Relaxed point defects in KBa3Zn3Al2Si18 (P23)

Each is one defect in a periodic cell, named by the atoms that it adds and removes. Nearby atoms may have rearranged, and its site needn't be the most stable one. Unless it was free, the lattice is the bulk crystal's, which may come from another functional.

One K vacancy (Al4Ba6KSi36Zn6), relaxed in r2SCAN:
53
Lattice="10.488 0 0 0 10.488 0 0 0 10.488" pbc="T T T"
K 0 0 0
Zn 5.244 2.661 0
Ba 2.614 5.244 0
Ba 7.874 5.244 0
Zn 5.244 7.827 0
Si 7.253 1.197 0.055
Si 3.235 9.291 0.055
Si 10.433 3.235 1.197
Si 0.055 7.253 1.197
Si 8.547 1.941 1.941
Si 1.941 8.547 1.941
Al 1.955 1.955 1.955
Al 8.533 8.533 1.955
Si 5.259 4.038 2.076
Si 5.229 6.45 2.076
Ba 5.244 0 2.614
Zn 0 5.244 2.661
Si 9.291 0.055 3.235
Si 1.197 10.433 3.235
Si 7.16 3.328 3.328
Si 3.328 7.16 3.328
Si 3.392 3.392 3.392
Si 7.096 7.096 3.392
Si 8.412 5.229 4.038
Si 2.076 5.259 4.038
Zn 2.661 0 5.244
Zn 7.827 0 5.244
Si 6.45 2.076 5.229
Ba 0 2.614 5.244
Ba 0 7.874 5.244
Si 4.038 8.412 5.229
Si 4.038 2.076 5.259
Si 6.45 8.412 5.259
Si 2.076 5.229 6.45
Si 8.412 5.259 6.45
Si 7.096 3.392 7.096
Si 3.392 7.096 7.096
Si 3.328 3.328 7.16
Si 7.16 7.16 7.16
Si 1.197 0.055 7.253
Si 9.291 10.433 7.253
Zn 0 5.244 7.827
Ba 5.244 0 7.874
Si 5.229 4.038 8.412
Si 5.259 6.45 8.412
Si 1.941 1.941 8.547
Al 8.533 1.955 8.533
Al 1.955 8.533 8.533
Si 8.547 8.547 8.547
Si 0.055 3.235 9.291
Si 10.433 7.253 9.291
Si 3.235 1.197 10.433
Si 7.253 9.291 10.433

One Ba vacancy (Al4Ba5K2Si36Zn6), relaxed in r2SCAN:
53
Lattice="10.488 0 0 0 10.488 0 0 0 10.488" pbc="T T T"
K 0.007 0 0
Zn 5.224 2.669 -0.001
Ba 7.869 5.244 0
Zn 5.224 7.82 0.001
Si 7.257 1.185 0.053
Si 3.233 9.305 0.056
Si 10.423 3.261 1.193
Si 0.065 7.226 1.179
Si 8.548 1.946 1.936
Al 1.937 1.976 1.923
Si 1.932 8.533 1.926
Al 8.558 8.535 1.94
Si 5.223 6.441 2.043
Si 5.248 4.033 2.052
Ba 5.228 0.016 2.604
Zn 0.005 5.25 2.661
Si 9.297 0.056 3.229
Si 1.2 10.43 3.216
Si 7.158 3.318 3.317
Si 3.32 7.162 3.3
Si 3.367 3.368 3.365
Si 7.11 7.116 3.354
Si 8.412 5.231 4.039
Si 2.068 5.257 4.041
Zn 2.652 0 5.244
Zn 7.834 0 5.244
Si 6.455 2.067 5.24
Ba 0.006 2.61 5.228
K 5.239 5.244 5.244
Si 4.03 8.411 5.222
Si 6.455 8.421 5.248
Si 4.03 2.077 5.266
Ba 0.006 7.878 5.261
Si 2.068 5.231 6.447
Si 8.412 5.257 6.449
Si 7.11 3.372 7.134
Si 3.367 7.12 7.123
Si 3.32 3.326 7.188
Si 7.158 7.17 7.171
Si 1.2 0.058 7.272
Si 9.297 10.432 7.259
Zn 0.005 5.238 7.827
Ba 5.228 10.472 7.884
Si 5.223 4.047 8.445
Si 5.248 6.455 8.436
Al 8.558 1.953 8.548
Si 1.932 1.955 8.562
Al 1.937 8.512 8.565
Si 8.548 8.542 8.552
Si 0.065 3.262 9.309
Si 10.423 7.227 9.295
Si 3.233 1.183 10.432
Si 7.257 9.303 10.435

One Zn vacancy (Al4Ba6K2Si36Zn5), relaxed in r2SCAN:
53
Lattice="10.488 0 0 0 10.488 0 0 0 10.488" pbc="T T T"
K 10.468 0 0
Ba 2.603 5.244 0
Ba 7.91 5.244 0
Zn 5.227 7.836 0.007
Si 7.234 1.202 0.065
Si 3.217 9.289 0.071
Si 10.451 3.222 1.204
Si 0.071 7.255 1.199
Si 8.552 1.942 1.923
Al 8.547 8.533 1.903
Al 1.94 1.907 1.974
Si 1.916 8.581 1.991
Si 5.252 4.025 2.057
Si 5.228 6.46 2.068
Zn 0.024 5.241 2.639
Ba 5.244 10.472 2.638
Si 9.221 0.048 3.219
Si 7.188 3.333 3.3
Si 7.14 7.11 3.342
Si 1.086 10.443 3.295
Si 3.383 3.339 3.389
Si 3.323 7.195 3.353
Si 2.071 5.25 4.031
Si 8.441 5.237 4.022
Zn 7.827 0 5.244
Si 4.141 2.075 5.249
Si 6.521 2.095 5.231
Ba 10.43 2.606 5.237
K 5.269 5.244 5.244
Si 4.141 8.413 5.239
Ba 10.43 7.882 5.251
Si 6.521 8.393 5.257
Si 2.071 5.238 6.457
Si 8.441 5.251 6.466
Si 3.323 3.293 7.135
Si 7.14 3.378 7.146
Si 3.383 7.149 7.099
Si 1.086 0.045 7.193
Si 7.188 7.155 7.188
Si 9.221 10.44 7.269
Ba 5.244 0.016 7.85
Zn 0.024 5.247 7.849
Si 5.228 4.028 8.42
Si 5.252 6.463 8.431
Si 1.916 1.907 8.497
Al 1.94 8.581 8.514
Al 8.547 1.955 8.585
Si 8.552 8.546 8.565
Si 0.071 3.233 9.289
Si 10.451 7.267 9.284
Si 3.217 1.199 10.417
Si 7.234 9.286 10.423
Zn 5.227 2.652 10.481

One Al vacancy (Al3Ba6K2Si36Zn6), relaxed in r2SCAN:
53
Lattice="10.488 0 0 0 10.488 0 0 0 10.488" pbc="T T T"
Zn 5.277 2.679 0.008
Zn 5.216 7.851 0.005
K 0.077 0.077 0.077
Si 7.236 1.132 0.122
Ba 2.568 4.94 0.195
Si 0.122 7.236 1.132
Si 10.253 3.343 1.238
Si 1.969 8.528 1.913
Al 8.618 8.514 1.925
Si 8.528 1.913 1.969
Si 5.285 6.444 2.043
Si 5.289 4.011 2.099
Ba 4.94 0.195 2.568
Zn 0.008 5.277 2.679
Si 9.381 10.475 3.222
Si 3.344 3.344 3.344
Si 7.189 7.076 3.339
Si 3.375 7.179 3.273
Si 1.238 10.253 3.343
Si 7.179 3.273 3.375
Si 2.099 5.289 4.011
Si 8.438 5.18 4.079
Ba 0.195 2.568 4.94
Zn 7.851 0.005 5.216
Si 4.079 8.438 5.18
Si 6.509 8.406 5.197
Zn 2.679 0.008 5.277
Si 6.444 2.043 5.285
Si 4.011 2.099 5.289
K 5.251 5.251 5.251
Ba 10.364 7.83 5.42
Si 2.043 5.285 6.444
Si 8.406 5.197 6.509
Si 3.339 7.189 7.076
Si 1.132 0.122 7.236
Si 7.076 3.339 7.189
Si 3.273 3.375 7.179
Si 7.165 7.165 7.165
Si 9.242 10.471 7.255
Ba 5.42 10.364 7.83
Zn 0.005 5.216 7.851
Si 5.18 4.079 8.438
Si 5.197 6.509 8.406
Si 1.913 1.969 8.528
Al 1.925 8.618 8.514
Al 8.514 1.925 8.618
Si 8.558 8.558 8.558
Si 10.471 7.255 9.242
Si 10.475 3.222 9.381
Si 3.343 1.238 10.253
Ba 7.83 5.42 10.364
Si 7.255 9.242 10.471
Si 3.222 9.381 10.475

One Si vacancy (Al4Ba6K2Si35Zn6), relaxed in r2SCAN:
53
Lattice="10.488 0 0 0 10.488 0 0 0 10.488" pbc="T T T"
Si 3.234 9.258 0.044
Si 7.21 1.171 0.056
Ba 8.035 4.992 0.09
Si 0.066 7.193 1.148
Al 1.872 1.997 1.769
Al 8.57 8.492 1.921
Si 1.907 8.56 1.914
Si 8.314 1.753 2.015
Si 5.206 4.047 2.039
Si 5.222 6.471 2.052
Ba 5.261 10.397 2.587
Zn 10.478 5.431 2.823
Si 1.175 0.013 3.144
Si 7.094 3.292 3.318
Si 3.261 3.429 3.279
Si 3.307 7.207 3.317
Si 9.245 10.479 3.252
Si 7.121 7.104 3.353
Si 8.376 5.188 4.034
Si 2.063 5.319 4.082
Zn 2.618 0.016 5.17
Si 3.985 2.078 5.164
K 5.234 5.241 5.238
Si 4.018 8.438 5.244
Si 6.463 8.417 5.244
Zn 7.821 0.006 5.275
Si 6.431 2.059 5.264
Ba 0.008 2.566 5.278
Ba 10.448 7.979 5.322
Si 2.074 5.232 6.495
Si 8.444 5.225 6.473
Si 3.334 3.301 7.119
Si 3.377 7.127 7.141
Si 1.195 0.036 7.209
Si 7.14 3.348 7.166
Si 7.192 7.162 7.15
Si 9.272 10.474 7.283
Zn 0.02 5.177 7.878
Ba 5.238 10.483 7.87
Si 5.232 4.022 8.412
Si 5.292 6.453 8.42
Si 1.959 1.899 8.49
Al 1.913 8.546 8.544
Si 8.552 8.558 8.534
Al 8.648 1.986 8.626
Si 10.398 7.224 9.247
Si 0.227 3.191 9.462
Si 3.243 1.154 10.378
Ba 2.647 5.356 10.372
Si 7.265 9.269 10.418
Zn 5.208 2.656 10.472
Zn 5.26 7.822 10.48
K 10.457 10.46 10.48
